Relaxed structures from a DFT study of AlCl3 adsorbed on GaN(10-10), with one OH on each top Ga and one H on each top N

They can include metastable forms and reference structures, such as a clean host or a free molecule. Learned potentials proposed many of the starting structures, and made any amorphous part.

A slab (AlCl3Ga48H24N48O12), relaxed in r2SCAN+rVV10 with the first 66 atoms held:
136
Lattice="10.8451 0 0 -4.9375 9.0948 0 0 0 35" pbc="T T F"
H 3.904 1.335 5
H 6.695 2.85 5.001
H -1.358 4.366 5.001
H 1.434 5.881 5.001
H 4.227 7.397 5
H -3.826 8.913 5
O 1.875 0.175 5.474
O 4.667 1.692 5.474
O 7.458 3.207 5.474
O -0.595 4.723 5.474
O 2.197 6.238 5.474
O 4.99 7.754 5.474
H 8.355 1.286 6.27
H 0.302 2.801 6.27
H 3.094 4.317 6.27
H 5.886 5.833 6.27
H -2.167 7.349 6.27
H 0.626 8.865 6.27
Ga 1.416 0.73 7.147
Ga 4.208 2.245 7.147
Ga 7 3.761 7.147
Ga -1.053 5.277 7.147
Ga 1.739 6.793 7.147
Ga 4.531 8.308 7.147
N 8.535 0.926 7.213
N 0.482 2.442 7.213
N 3.275 3.957 7.213
N 6.067 5.473 7.213
N -1.986 6.989 7.213
N 0.806 8.505 7.213
Ga 6.812 0.773 8.089
N 3.098 0.956 8.089
Ga -1.241 2.288 8.089
N 5.89 2.471 8.09
Ga 1.551 3.804 8.089
N -2.163 3.987 8.09
Ga 4.343 5.32 8.089
N 0.629 5.503 8.089
Ga -3.71 6.836 8.089
N 3.421 7.019 8.089
Ga -0.918 8.352 8.089
N -4.632 8.535 8.089
Ga 0.002 0.001 9.917
N 7.124 0.199 9.915
Ga 2.794 1.516 9.917
N -0.929 1.715 9.915
Ga 5.586 3.032 9.918
N 1.863 3.231 9.915
Ga -2.467 4.548 9.918
N 4.656 4.747 9.915
Ga 0.325 6.064 9.917
N -3.397 6.262 9.915
Ga 3.117 7.58 9.917
N -0.605 7.778 9.915
Ga 5.424 0.001 10.837
N 1.702 0.199 10.839
Ga 8.216 1.518 10.838
N 4.494 1.715 10.839
Ga 0.163 3.033 10.837
N 7.285 3.231 10.84
Ga 2.955 4.549 10.837
N -0.767 4.746 10.839
Ga 5.747 6.064 10.838
N 2.025 6.262 10.839
Ga -2.306 7.58 10.837
N 4.817 7.778 10.839
Ga 1.399 0.761 12.674
N 8.518 0.953 12.658
Ga 4.187 2.273 12.674
N 0.475 2.477 12.676
Ga 6.982 3.791 12.67
N 3.251 3.984 12.677
Ga -1.067 5.306 12.673
N 6.055 5.505 12.663
Ga 1.718 6.819 12.673
N -1.994 7.021 12.664
Ga 4.514 8.339 12.67
N 0.785 8.531 12.664
Ga 6.817 0.757 13.576
N 3.095 0.964 13.61
Ga 9.606 2.274 13.573
N 5.889 2.472 13.59
Ga 1.559 3.785 13.621
N -2.163 3.99 13.588
Ga 4.353 5.308 13.569
N 0.632 5.498 13.606
Ga -3.694 6.826 13.576
N 3.422 7.018 13.589
Ga -0.911 8.34 13.594
N -4.629 8.534 13.59
Ga -0.003 0.027 15.416
N 7.117 0.194 15.39
Ga 2.793 1.52 15.45
N 9.906 1.708 15.378
Ga 5.589 3.04 15.418
Ga -2.468 4.56 15.416
N 4.67 4.747 15.392
Ga 0.312 6.08 15.431
N -3.38 6.264 15.399
Ga 3.107 7.605 15.412
N -0.608 7.775 15.415
N 1.87 3.229 15.499
N 1.715 0.165 16.303
Ga 8.232 1.469 16.346
N 4.525 1.684 16.303
N 7.314 3.194 16.285
Ga 2.99 4.566 16.327
N -0.752 4.718 16.3
Ga 5.78 6.061 16.295
N 2.043 6.242 16.295
N 4.837 7.751 16.282
Ga 0.128 2.988 16.382
Ga -2.286 7.552 16.37
Ga 0.511 9.055 16.357
H 7.128 3.523 17.236
H -0.955 5.066 17.245
H 1.835 6.586 17.241
H 4.626 8.095 17.226
H 1.519 0.496 17.255
H 4.351 1.949 17.277
O 8.361 0.716 17.991
O 0.037 2.094 17.958
O 5.957 5.297 17.958
O -2.127 6.813 18.018
O 0.718 8.319 17.997
O 3.662 4.257 18.064
H 4.593 4.678 18.168
H 9.111 1.125 18.447
H 1.395 8.773 18.517
H 6.511 5.762 18.598
H -1.462 7.26 18.558
H 0.361 2.589 18.721
Cl 2.911 1.604 19.472
Al 2.964 3.743 19.631
Cl 1.006 4.637 19.575
Cl 4.228 4.472 21.139

A slab (AlCl3Ga48H24N48O12), relaxed in r2SCAN+rVV10 with the first 66 atoms held:
136
Lattice="10.8451 0 0 -4.9375 9.0948 0 0 0 35" pbc="T T F"
H 3.904 1.335 5
H 6.695 2.85 5.001
H -1.358 4.366 5.001
H 1.434 5.881 5.001
H 4.227 7.397 5
H -3.826 8.913 5
O 1.875 0.175 5.474
O 4.667 1.692 5.474
O 7.458 3.207 5.474
O -0.595 4.723 5.474
O 2.197 6.238 5.474
O 4.99 7.754 5.474
H 8.355 1.286 6.27
H 0.302 2.801 6.27
H 3.094 4.317 6.27
H 5.886 5.833 6.27
H -2.167 7.349 6.27
H 0.626 8.865 6.27
Ga 1.416 0.73 7.147
Ga 4.208 2.245 7.147
Ga 7 3.761 7.147
Ga -1.053 5.277 7.147
Ga 1.739 6.793 7.147
Ga 4.531 8.308 7.147
N 8.535 0.926 7.213
N 0.482 2.442 7.213
N 3.275 3.957 7.213
N 6.067 5.473 7.213
N -1.986 6.989 7.213
N 0.806 8.505 7.213
Ga 6.812 0.773 8.089
N 3.098 0.956 8.089
Ga -1.241 2.288 8.089
N 5.89 2.471 8.09
Ga 1.551 3.804 8.089
N -2.163 3.987 8.09
Ga 4.343 5.32 8.089
N 0.629 5.503 8.089
Ga -3.71 6.836 8.089
N 3.421 7.019 8.089
Ga -0.918 8.352 8.089
N -4.632 8.535 8.089
Ga 0.002 0.001 9.917
N 7.124 0.199 9.915
Ga 2.794 1.516 9.917
N -0.929 1.715 9.915
Ga 5.586 3.032 9.918
N 1.863 3.231 9.915
Ga -2.467 4.548 9.918
N 4.656 4.747 9.915
Ga 0.325 6.064 9.917
N -3.397 6.262 9.915
Ga 3.117 7.58 9.917
N -0.605 7.778 9.915
Ga 5.424 0.001 10.837
N 1.702 0.199 10.839
Ga 8.216 1.518 10.838
N 4.494 1.715 10.839
Ga 0.163 3.033 10.837
N 7.285 3.231 10.84
Ga 2.955 4.549 10.837
N -0.767 4.746 10.839
Ga 5.747 6.064 10.838
N 2.025 6.262 10.839
Ga -2.306 7.58 10.837
N 4.817 7.778 10.839
Ga 1.395 0.758 12.673
N 8.522 0.957 12.667
Ga 4.191 2.276 12.671
N 0.464 2.469 12.665
Ga 6.981 3.79 12.676
N 3.26 3.987 12.662
Ga -1.075 5.306 12.671
N 6.058 5.506 12.674
Ga 1.722 6.822 12.669
N -2.008 7.017 12.672
Ga 4.515 8.338 12.671
N 0.793 8.535 12.665
Ga 6.824 0.76 13.586
N 3.099 0.956 13.592
Ga -1.235 2.277 13.59
N 5.891 2.47 13.596
Ga 1.558 3.787 13.58
N -2.165 3.994 13.605
Ga 4.35 5.306 13.582
N 0.627 5.5 13.586
Ga -3.703 6.82 13.608
N 3.421 7.02 13.586
Ga -0.909 8.339 13.572
N -4.631 8.531 13.6
Ga 10.826 0.018 15.425
N 7.13 0.198 15.413
Ga 2.79 1.542 15.418
N -0.932 1.716 15.41
Ga 5.582 3.048 15.426
N 1.865 3.229 15.401
Ga -2.473 4.555 15.439
N 4.66 4.74 15.394
Ga 0.325 6.072 15.409
Ga 3.112 7.592 15.414
N -0.603 7.772 15.397
N -3.39 6.264 15.47
N 1.71 0.187 16.283
N 4.518 1.678 16.301
N 7.305 3.196 16.303
Ga 2.977 4.514 16.346
N -0.743 4.721 16.303
N 2.048 6.225 16.271
Ga -2.292 7.599 16.315
N 4.829 7.741 16.292
Ga 0.508 9.074 16.32
Ga 8.238 1.486 16.373
Ga 0.189 2.994 16.356
Ga 5.734 6.025 16.383
H 1.511 0.528 17.232
H 7.092 3.541 17.246
H 1.859 6.561 17.221
H 4.632 8.101 17.233
H 4.294 1.999 17.251
H -0.896 5.01 17.272
O 0.677 8.195 17.935
O 8.443 0.761 18.017
O 0.343 2.291 18.013
O 3.14 3.818 18.005
O 5.879 5.158 17.977
O -1.723 7.272 18.097
H -0.74 7.556 18.12
H 9.174 1.163 18.506
H 1.084 2.644 18.524
H 3.9 4.198 18.465
H 6.08 5.752 18.713
H 1.06 8.702 18.66
Cl 6.312 8 19.341
Cl 3.262 0.876 19.643
Al -2.405 7.962 19.635
Cl -1.76 6.726 21.2

A slab (AlCl3Ga48H24N48O12), relaxed in r2SCAN+rVV10 with the first 66 atoms held:
136
Lattice="10.8451 0 0 -4.9375 9.0948 0 0 0 35" pbc="T T F"
H 3.904 1.335 5
H 6.695 2.85 5.001
H -1.358 4.366 5.001
H 1.434 5.881 5.001
H 4.227 7.397 5
H -3.826 8.913 5
O 1.875 0.175 5.474
O 4.667 1.692 5.474
O 7.458 3.207 5.474
O -0.595 4.723 5.474
O 2.197 6.238 5.474
O 4.99 7.754 5.474
H 8.355 1.286 6.27
H 0.302 2.801 6.27
H 3.094 4.317 6.27
H 5.886 5.833 6.27
H -2.167 7.349 6.27
H 0.626 8.865 6.27
Ga 1.416 0.73 7.147
Ga 4.208 2.245 7.147
Ga 7 3.761 7.147
Ga -1.053 5.277 7.147
Ga 1.739 6.793 7.147
Ga 4.531 8.308 7.147
N 8.535 0.926 7.213
N 0.482 2.442 7.213
N 3.275 3.957 7.213
N 6.067 5.473 7.213
N -1.986 6.989 7.213
N 0.806 8.505 7.213
Ga 6.812 0.773 8.089
N 3.098 0.956 8.089
Ga -1.241 2.288 8.089
N 5.89 2.471 8.09
Ga 1.551 3.804 8.089
N -2.163 3.987 8.09
Ga 4.343 5.32 8.089
N 0.629 5.503 8.089
Ga -3.71 6.836 8.089
N 3.421 7.019 8.089
Ga -0.918 8.352 8.089
N -4.632 8.535 8.089
Ga 0.002 0.001 9.917
N 7.124 0.199 9.915
Ga 2.794 1.516 9.917
N -0.929 1.715 9.915
Ga 5.586 3.032 9.918
N 1.863 3.231 9.915
Ga -2.467 4.548 9.918
N 4.656 4.747 9.915
Ga 0.325 6.064 9.917
N -3.397 6.262 9.915
Ga 3.117 7.58 9.917
N -0.605 7.778 9.915
Ga 5.424 0.001 10.837
N 1.702 0.199 10.839
Ga 8.216 1.518 10.838
N 4.494 1.715 10.839
Ga 0.163 3.033 10.837
N 7.285 3.231 10.84
Ga 2.955 4.549 10.837
N -0.767 4.746 10.839
Ga 5.747 6.064 10.838
N 2.025 6.262 10.839
Ga -2.306 7.58 10.837
N 4.817 7.778 10.839
Ga 1.4 0.761 12.67
N 8.525 0.958 12.666
Ga 4.189 2.272 12.672
N 0.468 2.474 12.669
Ga 6.982 3.792 12.671
N 3.259 3.985 12.664
Ga -1.07 5.305 12.676
N 6.057 5.507 12.67
Ga 1.715 6.822 12.668
N -2.001 7.018 12.676
Ga 4.513 8.337 12.671
N 0.788 8.535 12.667
Ga 6.823 0.76 13.58
N 3.098 0.956 13.597
Ga -1.232 2.276 13.591
N 5.893 2.472 13.587
Ga 1.559 3.792 13.588
N -2.167 3.99 13.601
Ga 4.348 5.306 13.572
N 0.628 5.506 13.602
Ga -3.699 6.823 13.595
N 3.414 7.015 13.58
Ga -0.907 8.34 13.595
N -4.625 8.534 13.584
Ga -0.005 0.021 15.408
N 7.121 0.202 15.399
Ga 2.782 1.533 15.427
N -0.925 1.717 15.416
Ga 5.58 3.035 15.412
N 1.871 3.233 15.413
Ga 8.372 4.549 15.433
N 4.664 4.737 15.392
Ga 0.317 6.074 15.436
Ga 3.084 7.594 15.404
N -0.606 7.774 15.43
N 7.449 6.253 15.453
N 4.811 7.753 16.213
N 1.713 0.172 16.288
N 4.507 1.682 16.282
N 7.297 3.192 16.306
Ga 2.975 4.521 16.34
N -0.751 4.704 16.289
Ga 5.726 6.067 16.298
N 2.042 6.223 16.308
Ga 8.241 1.467 16.365
Ga 0.189 2.998 16.361
Ga -2.298 7.576 16.362
Ga 0.509 9.078 16.36
H 4.33 2.039 17.227
H 4.72 8.061 17.188
H 1.501 0.454 17.253
H 7.14 3.484 17.274
H -0.909 5.018 17.251
H 1.916 6.582 17.262
O 3.643 3.922 17.944
O 8.701 0.964 18.047
O 0.714 2.531 18.026
O 1.122 8.644 18.004
O 5.726 5.531 18.106
H 4.978 4.861 18.192
Cl -1.85 6.964 18.413
H 7.962 0.5 18.472
H -0.009 2.27 18.607
H 0.462 8.368 18.648
H 3.009 3.895 18.67
O 6.013 8.263 18.762
H 5.379 8.988 18.846
Al 5.537 6.758 19.476
Cl 3.38 6.784 19.69
Cl 6.563 6.006 21.148

A slab (Ga48H24N48O12), relaxed in r2SCAN+rVV10 with the first 66 atoms held:
132
Lattice="10.8451 0 0 -4.9375 9.0948 0 0 0 31" pbc="T T F"
H 3.904 1.335 5
H 6.695 2.85 5.001
H -1.358 4.366 5.001
H 1.434 5.881 5.001
H 4.227 7.397 5
H -3.826 8.913 5
O 1.875 0.175 5.474
O 4.667 1.692 5.474
O 7.458 3.207 5.474
O -0.595 4.723 5.474
O 2.197 6.238 5.474
O 4.99 7.754 5.474
H 8.355 1.286 6.27
H 0.302 2.801 6.27
H 3.094 4.317 6.27
H 5.886 5.833 6.27
H -2.167 7.349 6.27
H 0.626 8.865 6.27
Ga 1.416 0.73 7.147
Ga 4.208 2.245 7.147
Ga 7 3.761 7.147
Ga -1.053 5.277 7.147
Ga 1.739 6.793 7.147
Ga 4.531 8.308 7.147
N 8.535 0.926 7.213
N 0.482 2.442 7.213
N 3.275 3.957 7.213
N 6.067 5.473 7.213
N -1.986 6.989 7.213
N 0.806 8.505 7.213
Ga 6.812 0.773 8.089
N 3.098 0.956 8.089
Ga -1.241 2.288 8.089
N 5.89 2.471 8.09
Ga 1.551 3.804 8.089
N -2.163 3.987 8.09
Ga 4.343 5.32 8.089
N 0.629 5.503 8.089
Ga -3.71 6.836 8.089
N 3.421 7.019 8.089
Ga -0.918 8.352 8.089
N -4.632 8.535 8.089
Ga 0.002 0.001 9.917
N 7.124 0.199 9.915
Ga 2.794 1.516 9.917
N -0.929 1.715 9.915
Ga 5.586 3.032 9.918
N 1.863 3.231 9.915
Ga -2.467 4.548 9.918
N 4.656 4.747 9.915
Ga 0.325 6.064 9.917
N -3.397 6.262 9.915
Ga 3.117 7.58 9.917
N -0.605 7.778 9.915
Ga 5.424 0.001 10.837
N 1.702 0.199 10.839
Ga 8.216 1.518 10.838
N 4.494 1.715 10.839
Ga 0.163 3.033 10.837
N 7.285 3.231 10.84
Ga 2.955 4.549 10.837
N -0.767 4.746 10.839
Ga 5.747 6.064 10.838
N 2.025 6.262 10.839
Ga -2.306 7.58 10.837
N 4.817 7.778 10.839
Ga 1.397 0.759 12.671
N 8.521 0.956 12.668
Ga 4.189 2.275 12.671
N 0.468 2.472 12.668
Ga 6.981 3.791 12.672
N 3.26 3.988 12.668
Ga -1.071 5.307 12.671
N 6.052 5.504 12.668
Ga 1.721 6.823 12.671
N -2.001 7.019 12.668
Ga 4.512 8.338 12.671
N 0.791 8.535 12.668
Ga 6.82 0.759 13.588
N 3.098 0.956 13.593
Ga -1.233 2.275 13.588
N 5.89 2.472 13.593
Ga 1.559 3.791 13.588
N -2.163 3.988 13.593
Ga 4.351 5.306 13.589
N 0.629 5.503 13.593
Ga -3.701 6.822 13.588
N 3.421 7.019 13.593
Ga -0.91 8.338 13.588
N -4.632 8.535 13.593
Ga -0.006 0.016 15.418
N 7.126 0.198 15.415
Ga 2.787 1.532 15.418
N -0.927 1.714 15.415
Ga 5.579 3.048 15.418
N 1.866 3.23 15.415
Ga -2.474 4.564 15.418
N 4.657 4.746 15.416
Ga 0.318 6.08 15.418
N -3.395 6.261 15.415
Ga 3.11 7.595 15.418
N -0.603 7.777 15.415
N 1.72 0.169 16.292
N 4.512 1.685 16.293
N 7.304 3.201 16.292
N -0.749 4.717 16.292
N 2.043 6.233 16.292
N 4.835 7.748 16.292
Ga 8.231 1.487 16.356
Ga 0.179 3.003 16.356
Ga 2.97 4.519 16.357
Ga 5.764 6.034 16.357
Ga -2.29 7.55 16.356
Ga 0.502 9.066 16.356
H 1.516 0.517 17.235
H 4.309 2.032 17.236
H 7.101 3.55 17.235
H -0.953 5.064 17.235
H 1.839 6.581 17.235
H 4.632 8.096 17.235
O 8.449 0.798 18.028
O 0.396 2.316 18.029
O 3.184 3.831 18.03
O 5.988 5.348 18.029
O -2.075 6.861 18.028
O 0.72 8.38 18.029
H 9.163 1.244 18.502
H 1.113 2.761 18.5
H 3.896 4.277 18.506
H 6.707 5.793 18.496
H -1.361 7.306 18.503
H 1.438 8.825 18.5
